Relaxed surfaces of Hf7SiO16 (P1)

Miller indices refer to the conventional cell with roughly a = 7.3 Å, b = 7.3 Å, c = 10.1 Å, alpha = 84.4°, beta = 84.3°, gamma = 86.5°. A slab's termination, or an adsorbate's site, needn't be the most stable one. Unless it was free, the lattice is the bulk crystal's, which may come from another functional.

A (01-1) slab (28 Hf, 64 O and 4 Si atoms), relaxed in r2SCAN+rVV10 with the first 40 atoms held:
96
Lattice="7.2985 0 0 -1.4317 12.9106 0 0 0 25.7014" pbc="T T F"
O 0.202 1.942 10.796
O 1.506 5.826 10.927
O 3.022 8.049 10.858
O 3.92 12.084 11.015
Hf 7.287 0.001 11.293
Hf 1.216 3.789 11.3
Hf 3.998 9.925 11.367
Hf 4.555 3.405 11.483
Hf 0.14 9.911 11.543
O 6.442 4.357 11.609
Hf 6.196 6.396 11.558
Si 3.001 6.482 11.641
Si 2.169 12.777 11.685
O 1.947 10.915 11.812
O 4.412 1.411 11.912
O -0.014 7.979 12.144
O 1.962 0.273 12.235
O 3.031 4.529 12.44
O 5.757 10.808 12.438
O 4.514 6.867 12.55
O 6.754 0.571 13.152
O 2.271 6.955 13.202
O 1.027 3.135 13.275
O 3.686 9.424 13.381
O 2.672 12.504 13.403
O -0.417 5.96 13.544
O 5.064 3.289 13.633
O 0.595 9.758 13.778
Hf 1.251 1.086 14.112
Hf 5.066 1.266 14.119
Hf 0.613 7.646 14.121
Hf 2.356 10.719 14.198
O 3.069 1.915 14.257
Hf 6.816 4.137 14.31
Hf 2.899 3.91 14.441
Hf 3.945 7.528 14.476
Hf 5.881 10.511 14.489
O 5.815 8.445 14.717
O -0.267 12.163 14.865
O 3.946 5.567 15.004
O 6.218 5.345 7.368
O 3.568 4.11 7.711
O 0.647 7.863 7.734
O 1.89 11.797 7.677
O -0.901 10.648 7.83
O 5.003 1.256 7.963
O 1.559 1.407 8.111
O 4.54 7.873 8.142
Hf 0.52 5.8 8.399
O 2.537 6.389 8.446
Hf 3.407 2.411 8.545
Hf 4.534 5.769 8.455
Hf 0.157 12.209 8.508
Hf -0.95 8.836 8.588
Hf 6.875 2.133 8.849
Hf 2.459 8.389 8.83
Hf 3.402 12.221 8.873
O 6.852 0.084 9.155
O 0.623 3.904 9.17
O 3.449 10.181 9.32
O 5.222 3.119 9.604
O 6.43 6.621 9.579
O 0.819 9.219 9.774
O 3.305 0.077 9.992
O 2.816 2.945 10.432
O -0.256 11.567 10.375
O 5.636 9.145 10.53
O 4.206 5.635 10.562
O 6.956 1.98 15.286
O 1.251 4.526 15.449
O 4.152 11.135 15.359
O 2.255 8.264 15.54
O 0.109 6.853 15.941
O 4.706 0.964 16.132
O 1.762 11.093 16.062
O 6.054 4.424 16.192
O 3.489 3.481 16.518
O 4.476 7.417 16.552
O -0.869 10.214 16.653
O 2.194 1.144 16.883
Si 3.64 1.908 17.034
Hf 4.44 5.448 16.988
Hf 6.365 8.158 16.96
Hf 0.195 12.019 17.08
Si 2.292 8.047 17.242
Hf 6.545 1.814 17.311
Hf 0.452 5.16 17.255
Hf 3.32 11.246 17.297
O 2.426 6.348 17.557
O 5.574 12.799 17.642
O 3.268 9.318 17.751
O 0.846 8.377 17.903
O 0.335 3.332 18.019
O 6.092 6.168 18.057
O 4.731 2.09 18.25
O 1.777 11.925 18.324

A (101) slab (28 Hf, 64 O and 4 Si atoms), relaxed in r2SCAN+rVV10 with the first 41 atoms held:
96
Lattice="7.3129 0 0 0.4647 11.858 0 0 0 26.9108" pbc="T T F"
Hf 7.127 7.077 11.308
O 5.304 11.333 11.262
Hf 2.964 1.195 11.644
Hf 3.215 7.007 11.623
Hf 6.395 0.816 11.655
O 7.107 2.861 11.7
O 3.944 9.055 11.714
Hf 5.377 4.019 11.792
Hf 2.006 10.097 11.825
O 1.461 8.132 11.858
O 4.699 2.096 11.985
Si 5.537 9.726 11.996
Hf 1.39 4.034 12.073
O 3.598 4.925 12.357
O 6.854 5.333 12.439
O 7.389 10.623 12.463
O 6.092 8.194 12.775
O 3.134 11.445 12.801
O 2.073 2.313 13.27
O 3.195 7.128 13.641
O 6.355 0.972 13.659
O 5.302 10.21 13.773
O 1.571 4.857 13.91
O 5.432 3.808 14.045
O 1.911 9.763 14.193
Hf 3.579 5.082 14.457
Hf 7.457 11.049 14.541
Hf 7.032 5.049 14.737
O 7.585 7.032 14.735
Hf 5.731 8.112 14.749
O 5.254 6.163 14.837
Hf 3.565 10.881 14.782
O 3.54 1.031 14.885
O 1.261 0.395 15.019
Si 2.009 1.987 15.013
Hf 5.262 2.002 14.999
Hf 2.011 7.909 15.084
O 0.498 2.94 15.369
O 3.269 3.298 15.49
O 4.022 8.849 15.656
O 7.074 9.33 15.717
O 5.721 4.714 7.434
O 2.519 11.007 7.481
O 1.028 8.671 7.58
O 4.462 2.069 7.834
O 5.03 7.703 7.862
O 1.01 1.971 8.033
Hf 2.858 9.139 8.206
O 7.038 10.99 8.345
Hf 6.421 3.188 8.423
O 2.937 4.97 8.429
O 4.757 10.111 8.444
Hf 6.568 8.928 8.505
Hf 4.766 0.181 8.743
Hf 2.674 2.883 8.689
Hf 4.771 5.93 8.694
Hf 0.998 0.023 8.839
O 0.752 4.351 8.947
Si 1.558 5.845 9.188
O 7.414 6.803 9.248
O 2.741 7.164 9.302
O 3.027 0.858 9.571
O 6.227 1.323 9.608
O 5.233 4.01 9.81
O 2.075 10.017 9.812
O 6.395 9.002 10.553
O 2.478 3.032 10.662
O 5.051 6.462 10.717
O 1.618 5.743 10.905
O 1.005 0.336 11
O 5.791 0.13 16
O 2.596 6.126 15.998
O 6.976 5.082 16.678
O 3.303 10.998 16.788
O 5.546 2.614 16.899
O 2.012 1.884 16.956
O 1.935 8.418 17.057
O 5.879 7.263 17.433
Hf 3.614 3.048 17.617
Hf 0.251 3.213 17.605
O 4.355 5.052 17.679
Si 5.893 5.632 17.848
Hf 7.336 8.745 17.821
Hf 5.758 0.168 17.969
Hf 2.338 6.313 18.037
Hf 3.807 9.206 17.96
O 0.654 10.792 17.988
Hf 1.854 0.089 18.21
O 1.992 4.18 18.255
O 5.66 10.019 18.264
O 3.974 1.21 18.537
O 7.322 1.39 18.567
O 0.73 7.183 18.84
O 6.538 4.537 18.894
O 3.616 7.468 18.889
O 3.036 10.459 19.263

A (110) slab (28 Hf, 64 O and 4 Si atoms), relaxed in r2SCAN+rVV10 with the first 40 atoms held:
96
Lattice="9.9969 0 0 -0.0243 10.0822 0 0 0 25.0969" pbc="T T F"
O 9.083 9.769 10.494
O 9.433 4.837 10.576
O 4.072 0.123 10.708
O 4.302 4.836 10.685
Hf 0.608 3.162 11.115
Hf 5.458 3.169 11.082
Hf 0.404 8.29 11.098
Hf 5.218 8.419 11.064
Hf 7.94 5.938 11.348
Hf 7.911 0.88 11.543
Hf 2.974 6.064 11.527
Si 2.829 0.919 11.694
O 1.665 9.678 11.911
O 6.796 4.409 11.971
O 1.811 4.483 12.081
O 6.55 9.5 12.061
O 3.912 2.361 12.223
O 8.742 7.613 12.228
O 3.676 7.825 12.195
O 9.039 2.448 12.313
O 1.573 2.03 12.784
O 6.482 2.088 12.817
O 1.324 7.23 12.809
O 6.063 7.006 13.042
O 3.582 0.231 13.189
O 8.795 5.252 13.192
O 8.699 0.074 13.296
O 3.962 5.357 13.366
Hf 7.639 3.637 13.733
Hf 7.413 8.448 13.728
Hf 2.716 3.618 13.764
Hf 2.533 8.626 13.771
Hf 5.072 1.227 14.03
Hf 0.025 1.375 14.081
Hf 0.119 6.319 14.208
Si 5.143 6.207 14.341
O 6.305 4.876 14.603
O 6.216 9.786 14.633
O 1.153 9.898 14.634
O 1.51 4.937 14.708
O 6.373 1.676 7.639
O 1.556 1.815 7.671
O 6.496 6.912 7.694
O 3.795 4.847 7.828
O 8.865 9.597 7.806
O 0.965 6.366 7.943
O 3.64 9.307 7.901
O 8.918 4.464 8.063
Hf 2.705 3.234 8.464
Hf 2.396 7.707 8.521
Hf 7.634 2.896 8.571
Hf 7.681 8.154 8.628
Hf 0.282 0.618 8.699
Hf 4.93 0.575 8.668
Hf 5.263 5.764 8.81
Si 9.977 5.399 8.919
O 4.276 2.413 9.326
O 1.26 9.092 9.292
O 1.294 4.248 9.366
O 6.466 4.26 9.374
O 6.208 9.316 9.368
O 9.26 2.138 9.619
O 9.047 6.926 9.565
O 4.019 7.203 9.655
O 6.721 1.846 10.216
O 1.614 6.877 10.316
O 6.516 6.971 10.331
O 1.927 1.735 10.396
O 9.301 3.113 14.787
O 4.074 7.568 14.803
O 4.196 2.782 14.966
O 8.942 7.813 15.003
O 1.649 2.503 15.536
O 6.867 2.42 15.625
O 1.536 7.62 15.624
O 6.49 7.468 15.656
O 4.098 0.281 15.803
O 9.032 0.587 15.894
O 4.425 5.44 15.877
O 9.277 5.456 15.978
Hf 0.349 3.856 16.47
Hf 5.643 3.952 16.52
Hf 5.433 9.049 16.456
Hf 0.357 9.204 16.471
Hf 2.946 6.537 16.601
Si 7.876 1.5 16.661
Hf 3.037 1.65 16.708
Hf 8.011 6.711 16.757
O 6.807 0.372 17.254
O 1.685 0.316 17.397
O 8.841 2.632 17.381
O 1.759 5.04 17.354
O 6.841 5.214 17.454
O 4.112 7.898 17.479
O 4.35 2.843 17.594
O 9.162 8.045 17.635

A (102) slab (42 Hf, 96 O and 6 Si atoms), relaxed in r2SCAN+rVV10 with the first 51 atoms held:
144
Lattice="7.3129 0 0 -0.0008 16.9276 0 0 0 27.8436" pbc="T T F"
O 0.795 0.723 11.74
O 3.075 1.365 11.846
O 3.478 9.993 11.802
O 4.966 4.257 12.07
O 4.839 12.279 12.207
Si 1.543 2.209 12.312
Hf 4.796 2.228 12.304
O 1.106 5.284 12.326
Si 5.072 10.516 12.308
Hf 1.54 10.923 12.283
O 1.008 13.2 12.275
O 5.326 0.138 12.505
O 5.627 8.805 12.478
Hf 3.113 5.295 12.916
O 2.729 7.498 12.898
O 0.033 2.968 12.989
O 2.432 15.763 12.956
O 6.924 11.182 13.069
Hf 6.395 13.387 13.059
O 2.803 3.258 13.232
Hf 6.567 5.163 13.165
Hf 2.963 13.744 13.187
O 4.788 6.164 13.662
O 2.668 11.825 13.681
O 4.698 14.46 13.831
O 7.106 15.276 13.844
O 7.119 7.011 13.883
O 1.575 1.362 14.123
O 4.837 10.322 14.139
O 5.067 2.064 14.307
Hf 5.266 8.013 14.288
Hf 5.377 16.322 14.35
O 1.446 9.753 14.368
Hf 1.545 7.702 14.526
Hf 1.39 16.233 14.617
O 2.191 5.72 14.717
Hf 7.127 2.419 15.008
O 6.354 12.805 14.984
O 6.398 4.473 15.054
O 2.072 14.196 15.107
O 3.598 0.033 15.205
Hf 6.991 10.825 15.159
Hf 3.215 2.24 15.276
Hf 3.099 10.581 15.324
O 6.854 0.383 15.429
O 3.556 8.37 15.4
O 6.608 8.796 15.631
O 1.461 3.203 15.903
O 1.26 11.774 16.042
O 3.944 4.115 16.104
O 3.539 12.415 16.148
O 2.076 7.786 7.281
O 4.829 9.789 7.514
O 2.872 16.121 7.469
O 4.739 0.975 7.704
O 0.596 11.053 7.734
O 0.775 2.007 7.822
Hf 4.019 8.109 8.001
O 5.143 14.944 7.996
O 4.826 6.288 8.077
Si 4.344 16.372 8.146
Hf 1.254 0.023 8.231
Si 1.244 8.339 8.527
Hf 2.34 11.506 8.541
O 2.011 13.432 8.577
Hf 6.054 2.19 8.731
O 1.917 4.746 8.659
Hf 6.125 10.91 8.686
O 7.027 8.85 8.754
O 4.333 12.057 8.832
O 6.701 0.188 8.947
Hf 2.34 2.893 8.932
O 4.294 3.37 9.018
O 2.447 9.327 9.135
O 6.649 4.156 9.41
O 6.604 12.835 9.407
O 2.409 0.893 9.472
Hf 4.882 5.264 9.741
Hf 4.812 13.872 9.682
O 1.216 7.251 9.806
O 4.381 16.23 9.871
O 4.568 8.055 9.96
O 1.107 15.691 10.007
Hf 0.94 13.636 10.23
Hf 0.897 5.194 10.293
O 1.638 11.629 10.383
O 5.818 1.751 10.624
O 5.896 10.35 10.676
O 1.596 3.164 10.806
Hf 6.592 8.303 10.766
O 3.208 5.898 10.865
O 6.368 6.242 10.922
Hf 6.551 16.677 10.919
O 3.177 14.229 11.047
Hf 2.84 8.151 11.074
O 6.251 14.608 11.137
Hf 2.705 16.428 11.096
O 0.991 9.072 11.57
O 5.459 15.334 16.442
Si 5.563 4.645 16.644
Hf 1.995 5.049 16.594
O 5.311 6.399 16.557
O 1.439 7.308 16.576
Si 1.979 13.223 16.567
Hf 5.3 13.311 16.646
O 1.567 16.338 16.647
O 6.111 2.899 16.786
O 5.8 11.211 16.839
O 3.157 1.574 17.187
O 2.776 9.92 17.201
O 0.502 13.942 17.224
Hf 3.61 16.36 17.303
O 0.074 5.232 17.35
Hf 6.829 7.458 17.569
Hf 3.386 7.922 17.575
O 3.306 14.271 17.573
Hf 7.07 16.271 17.673
O 5.289 0.354 18.094
O 3.056 5.975 18.094
O 5.141 8.65 18.196
O 0.165 9.405 18.165
O 1.998 12.349 18.234
O 5.224 4.424 18.371
O 0.295 1.194 18.479
O 1.935 3.758 18.46
Hf 5.771 2.297 18.694
Hf 5.789 10.543 18.69
O 5.539 13.048 18.687
Hf 2.218 1.627 18.903
Hf 1.816 10.235 18.921
O 2.785 16.718 19.088
Hf 0.397 13.42 19.246
O 2.537 8.476 19.281
Hf 3.504 13.067 19.335
O 7.056 15.28 19.344
O 6.911 6.742 19.402
Hf 3.449 4.555 19.497
Hf 0.372 4.927 19.483
O 3.887 11.107 19.57
O 0.047 11.383 19.736
O 3.901 2.562 19.768
O 6.868 3.244 20.074
O 2.028 13.652 20.431
O 1.988 5.151 20.644

A (1-11) slab (70 Hf, 160 O and 10 Si atoms), relaxed in r2SCAN+rVV10 with the first 48 atoms held:
240
Lattice="10.6562 0 0 -4.0188 11.1659 0 0 0 37.1255" pbc="T T F"
O 6.931 3.488 16.451
O 1.618 3.558 16.558
O 1.08 9.865 16.584
Hf 8.56 2.208 16.716
O 6.222 9.718 16.695
Hf 3.213 2.245 16.939
Hf 1.249 7.72 16.909
O 8.257 6.114 16.959
Hf 6.549 7.707 16.986
O 2.716 6.053 17.205
O 0.07 5.915 17.285
O 6.852 0.613 17.407
O 5.438 5.923 17.389
O 1.718 0.735 17.6
O 9.589 0.737 17.839
Hf 4.48 10.162 17.866
Hf -0.654 10.267 17.882
O 4.256 0.899 17.995
Hf 6.527 4.39 18.204
O 4.899 8.222 18.181
O -0.31 8.281 18.195
Hf 1.269 4.494 18.31
O 2.352 8.245 18.519
O 8.148 3.005 18.583
Hf -1.441 6.685 18.743
O 7.569 8.112 18.68
O 3.088 3.35 18.797
Hf 3.855 6.629 18.88
O 0.32 2.841 18.963
O 5.562 2.94 19.145
Hf 0.525 0.713 19.314
Hf 5.919 0.918 19.285
O 7.624 5.405 19.575
O -1.887 10.301 19.58
O 3.485 10.515 19.647
O 2.157 5.696 19.671
O 4.879 5.091 19.844
O -0.348 5.214 19.762
O 0.765 10.419 19.804
O 6.294 10.077 19.924
Hf 9.34 3.41 20.123
Si 4.167 3.389 20.206
Si 7.477 8.807 20.323
Hf 2.032 8.91 20.403
O 9.663 1.456 20.644
O 4.209 1.682 20.63
O -1.762 7.713 20.562
O 3.674 7.64 20.674
O 9.681 2.39 7.349
O -2.564 7.949 7.445
O 4.177 2.462 7.488
O 2.306 7.859 7.687
Hf 5.237 0.974 8.229
O 2.677 10.601 8.219
O -2.589 10.681 8.216
Hf -0.095 0.91 8.303
O 7.568 5.021 8.356
Hf -1.64 6.497 8.361
O 0.072 10.49 8.419
O 5.5 10.325 8.454
O 4.859 5.062 8.595
Hf 3.585 6.764 8.653
O -0.573 4.746 8.845
Hf 6.961 8.891 8.787
Hf 8.642 3.273 8.852
O 2.314 5.146 8.899
O 5.547 7.424 8.998
Hf 3.704 3.551 9.112
Hf 1.427 9.047 9.063
O 6.735 1.922 9.242
O -0.098 7.469 9.391
O 9.203 1.42 9.644
O 1.194 1.564 9.771
Hf 3.943 10.965 9.81
Hf -1.383 11.101 9.843
O 4.212 1.517 9.883
O 7.948 7.099 9.932
Hf 6.34 5.568 10.034
O 2.978 7.942 10.141
Hf 0.814 4.926 10.382
O -2.878 9.634 10.564
O 2.147 10.263 10.626
O 7.761 3.852 10.66
O 2.489 3.605 10.849
O 5.083 3.939 10.795
O 4.881 9.442 10.935
O -0.264 9.657 10.88
O -0.07 3.297 11.106
Hf -1.233 7.91 11.233
Hf 6.119 2.186 11.291
O 4.465 6.382 11.251
Si 0.921 1.951 11.521
Si 4.1 8.037 11.484
O 7.68 0.891 11.625
O -0.771 5.89 11.57
O 2.264 0.815 11.718
O 1.829 5.846 11.888
O 7.001 5.785 12.045
O -0.235 0.81 12.06
Hf 3.571 4.662 12.206
O 5.043 0.866 12.371
Hf 8.635 4.51 12.426
Hf 6.608 9.9 12.411
Hf 1.239 10.012 12.482
O 2.892 8.406 12.608
O -2.587 8.245 12.731
O 5.368 8.099 12.834
O 0.13 8.131 12.871
O 1.499 2.634 13.029
O 7.034 2.963 13.008
Hf 8.642 1.307 13.338
O 4.253 3.064 13.326
Hf 3.235 1.271 13.442
O -1.093 3.083 13.489
Hf 1.257 6.621 13.697
O -0.421 10.449 13.681
O 5.007 10.485 13.661
Hf 6.666 6.698 13.824
O 2.983 5.414 14.017
O -3.014 10.404 14.055
O 2.242 10.353 14.234
O 8.472 5.585 14.293
O 5.676 5.073 14.436
Hf -1.455 8.866 14.427
Hf 3.898 8.944 14.379
O 0.305 5.148 14.615
Hf 5.899 2.95 14.79
Hf 0.577 3.107 14.83
O 7.477 1.411 15.06
O 2.277 7.663 15.106
O 2.199 1.537 15.206
O 7.509 7.908 15.19
O 10.107 1.455 15.325
O -0.433 7.3 15.349
O 5.005 7.442 15.313
O 4.986 1.162 15.427
Si -1.123 5.627 15.743
Hf 4.056 5.636 15.694
Si 2.121 11.041 15.86
Hf -3.289 11.137 15.942
O 4.345 3.674 16.112
O -1.099 3.914 16.121
O 3.57 9.967 16.099
O -1.643 9.863 16.19
O 1.593 1.269 20.901
O 6.949 1.349 21.005
O 6.404 7.634 21.045
O 0.894 7.474 21.153
Hf -0.8 11.139 21.204
O 2.926 3.903 21.431
Hf 6.573 5.493 21.403
Hf 8.531 0.019 21.45
Hf 1.205 5.47 21.467
O 8.05 3.848 21.668
O 5.389 3.69 21.753
O 0.099 3.685 21.87
O -2.501 9.554 21.895
O 3.006 9.71 22.042
O 0.257 9.657 22.244
Hf -0.853 7.944 22.357
Hf 4.671 8.048 22.363
O 5.571 9.836 22.47
O -0.461 5.992 22.608
Hf 1.166 2.127 22.667
O 4.991 6.054 22.66
Hf 6.564 2.25 22.756
O 2.789 0.785 23.028
O 7.655 6.011 23.008
Hf 3.87 4.47 23.249
O 2.187 5.845 23.187
O 8.389 1.119 23.29
O 5.612 0.617 23.413
Hf -1.482 4.432 23.387
O 0.199 0.715 23.659
Hf 1.809 9.644 23.78
Hf -3.469 9.84 23.83
O 2.273 3.13 24.044
O 3.468 8.193 24
O 7.471 3.463 24.1
O -1.892 8.272 24.122
O 4.957 2.977 24.237
O 0.907 7.801 24.327
O -0.49 2.884 24.366
O 6.054 8.169 24.351
Hf 3.949 1.163 24.622
Si 9.449 1.127 24.741
Si 1.991 6.453 24.839
Hf 7.302 6.619 24.919
O 0.148 10.341 24.901
O 3.51 5.458 25.06
O 5.442 10.591 25.11
O -1.639 5.476 25.172
O 2.913 10.248 25.356
O 0.947 5.281 25.539
O -2.453 10.285 25.547
O 6.075 5.212 25.581
Hf 4.429 8.85 25.685
Hf 1.185 3.168 25.811
Hf 6.498 3.185 25.835
Hf -0.905 8.919 25.846
O 8.164 1.637 25.985
O -0.058 1.461 26.227
O 2.643 1.547 26.177
O 2.618 7.33 26.213
O 5.401 1.391 26.258
O -2.553 7.528 26.578
Hf 4.384 5.465 26.926
O 5.32 7.327 26.887
O -0.006 7.429 26.894
O 2.643 3.911 27.102
O 7.94 4.015 27.117
Hf -0.8 5.638 27.052
Hf 2.491 11.114 27.096
O 1.106 9.582 27.168
Hf 1.161 0.149 27.33
O 5.107 3.608 27.297
O 6.516 9.601 27.525
O 0.002 3.715 27.587
O 3.72 9.373 27.685
Hf 9.056 2.169 27.896
O -1.291 9.883 27.887
Hf 3.792 2.13 28.069
Hf 1.686 7.586 28.056
Hf 6.819 7.506 28.235
O 7.756 0.683 28.482
O 3.136 6.084 28.531
Si 0.217 9.997 28.517
O 2.052 1.379 28.585
Si 7.557 4.665 28.631
O 6.149 5.52 28.605
O 4.775 0.367 28.681
O 10.244 0.706 28.721
O -2.144 6.018 28.652
O 0.622 5.985 28.719
Hf 1.945 4.452 28.833
Hf 5.182 10.128 28.86
O 8.145 3.378 29.406
O 0.795 8.851 29.479
O 3.406 3.387 29.573
O 5.913 8.511 29.72

A (110) slab (28 Hf, 64 O and 4 Si atoms), relaxed in r2SCAN+rVV10 with the first 38 atoms held:
96
Lattice="9.9969 0 0 -0.0243 10.0822 0 0 0 25.1744" pbc="T T F"
O 3.582 0.231 10.576
O 8.795 5.252 10.579
O 8.699 0.074 10.683
O 3.962 5.357 10.753
Hf 7.639 3.637 11.121
Hf 7.413 8.448 11.115
Hf 2.716 3.618 11.151
Hf 2.533 8.626 11.158
Hf 5.072 1.227 11.418
Hf 0.025 1.375 11.468
Hf 0.119 6.319 11.596
Si 5.143 6.207 11.728
O 6.305 4.876 11.991
O 6.216 9.786 12.021
O 1.153 9.898 12.021
O 9.34 3.158 12.134
O 1.51 4.937 12.095
O 4.08 7.646 12.223
O 4.299 2.876 12.311
O 8.961 7.865 12.391
O 1.712 2.458 12.784
O 6.476 7.372 12.876
O 1.513 7.597 12.891
O 6.958 2.431 13.001
O 4.119 0.373 13.165
O 4.445 5.524 13.247
O 9.08 0.809 13.379
O 9.31 5.523 13.356
Hf 0.23 9.106 13.735
Hf 5.617 3.849 13.786
Hf 0.47 3.855 13.753
Hf 5.413 8.977 13.769
Hf 2.952 6.625 14.019
Hf 2.923 1.567 14.214
Hf 7.983 6.751 14.198
Si 7.838 1.606 14.365
O 6.698 0.283 14.582
O 1.808 5.096 14.642
O 6.604 2.005 7.663
O 1.52 7.108 7.681
O 6.584 7.05 7.748
O 2.056 1.815 7.949
O 9.362 4.634 7.881
O 4.172 4.793 7.895
O 9.164 9.91 7.856
O 4.133 10.034 8.063
Hf 5.38 3.263 8.538
Hf 0.644 3.134 8.595
Hf 5.302 8.343 8.553
Hf 0.391 8.456 8.584
Hf 7.999 5.854 8.663
Hf 7.847 0.899 8.824
Hf 2.878 6.019 8.766
Si 3.004 0.784 8.903
O 6.746 4.455 9.311
O 1.728 9.722 9.303
O 1.741 4.545 9.451
O 3.686 7.721 9.477
O 6.547 9.515 9.456
O 3.947 2.33 9.642
O 9.011 2.423 9.611
O 8.772 7.578 9.554
O 6.482 2.142 10.304
O 1.423 2.277 10.341
O 1.289 7.314 10.276
O 6.023 7.064 10.476
O 6.807 5.185 14.749
O 1.58 0.123 14.777
O 8.913 2.968 14.844
O 8.715 8.479 14.873
O 4.128 3.012 14.975
O 3.876 8.157 14.971
O 1.484 2.832 15.583
O 6.391 7.927 15.609
O 6.573 2.793 15.676
O 1.161 7.754 15.727
O 8.612 0.842 15.884
O 3.851 5.726 15.887
O 3.742 0.638 15.981
O 8.988 5.927 15.961
Hf 2.519 4.411 16.516
Hf 7.645 4.445 16.521
Hf 7.66 9.283 16.517
Hf 2.374 9.295 16.561
Hf 0.027 1.946 16.66
Hf 5.05 1.899 16.719
Si 0.129 6.878 16.735
Hf 4.987 7.027 16.752
O 6.282 0.373 17.383
O 6.321 5.622 17.434
O 1.17 5.735 17.351
O 9.135 8.009 17.432
O 1.16 0.493 17.46
O 3.784 3.205 17.566
O 8.96 3.31 17.573
O 3.67 8.182 17.647

A (101) slab (28 Hf, 64 O and 4 Si atoms), relaxed in r2SCAN+rVV10 with the first 41 atoms held:
96
Lattice="7.3129 0 0 0.4647 11.858 0 0 0 26.5166" pbc="T T F"
O 4.966 7.724 10.939
O 0.981 1.821 11.087
Hf 6.527 3.107 11.435
Hf 3.113 8.998 11.351
Hf 4.801 0.17 11.644
Hf 6.567 8.965 11.631
O 7.119 10.948 11.63
Hf 2.634 2.939 11.677
O 4.788 10.079 11.731
O 3.075 4.947 11.779
O 0.795 4.311 11.913
Si 1.543 5.904 11.908
Hf 4.796 5.918 11.893
Hf 1.545 11.825 11.978
O 7.346 6.856 12.263
O 2.803 7.215 12.385
O 3.092 0.907 12.55
O 6.143 1.388 12.611
O 5.326 4.044 12.839
O 2.191 10.048 12.875
O 6.398 9.008 13.641
O 2.433 2.993 13.732
O 5.067 6.492 13.819
O 1.575 5.771 13.902
O 1.009 0.357 14.027
Hf 7.127 7.077 14.344
O 5.304 11.333 14.298
Hf 6.395 0.816 14.69
Hf 2.964 1.195 14.68
O 7.107 2.861 14.736
Hf 3.215 7.007 14.659
O 3.944 9.055 14.75
Hf 5.377 4.019 14.828
O 1.461 8.132 14.893
Hf 2.006 10.097 14.86
O 4.699 2.096 15.02
Si 5.537 9.726 15.032
Hf 1.39 4.034 15.109
O 3.598 4.925 15.393
O 6.854 5.333 15.474
O 7.389 10.623 15.499
O 5.388 0.598 7.113
O 1.828 6.825 7.569
O 0.683 4.055 7.776
O 1.078 9.746 7.794
O 4.631 9.893 7.761
O 4.657 3.044 7.971
O 2.924 0.983 8.173
Si 4.528 1.431 8.233
Hf 6.617 10.959 8.193
O 6.552 6.782 8.398
O 0.533 0.248 8.532
Hf 5.965 4.576 8.534
O 4.239 5.854 8.456
Hf 2.748 10.763 8.477
Hf 2.304 5.232 8.563
Hf 4.903 7.98 8.726
Hf 1.104 2.228 8.782
Hf 0.909 7.963 8.896
O 3.04 8.671 9.283
O 6.647 2.792 9.436
O 6.401 9.202 9.395
O 5.067 0.324 9.509
O 2.398 3.439 9.626
O 1.553 6.208 10.163
O 2.71 11.027 10.43
O 5.838 4.922 10.46
O 1.102 8.754 10.805
O 4.445 2.311 10.983
O 6.097 8.146 15.812
O 3.142 11.452 15.826
O 2.015 2.302 16.201
O 6.441 0.987 16.689
O 3.233 7.116 16.681
O 5.263 10.172 16.709
O 1.591 4.918 16.904
O 5.388 3.861 17.168
O 1.88 9.831 17.301
Hf 7.02 5.12 17.625
Hf 3.553 5.065 17.657
Hf 3.653 10.907 17.728
Hf 5.761 8.262 17.827
Hf 7.583 11.162 17.77
Si 1.771 2.242 17.875
O 0.311 7.09 17.896
O 1.592 0.597 18.124
O 5.319 6.198 18.141
O 4.131 0.677 18.163
Hf 5.601 1.921 18.202
O 0.338 3.064 18.247
Hf 2.212 7.856 18.183
O 3.041 3.147 18.42
O 3.941 9.012 18.677
O 6.942 9.534 18.724
O 2.73 6.198 19.077
O 6.534 0.57 19.213
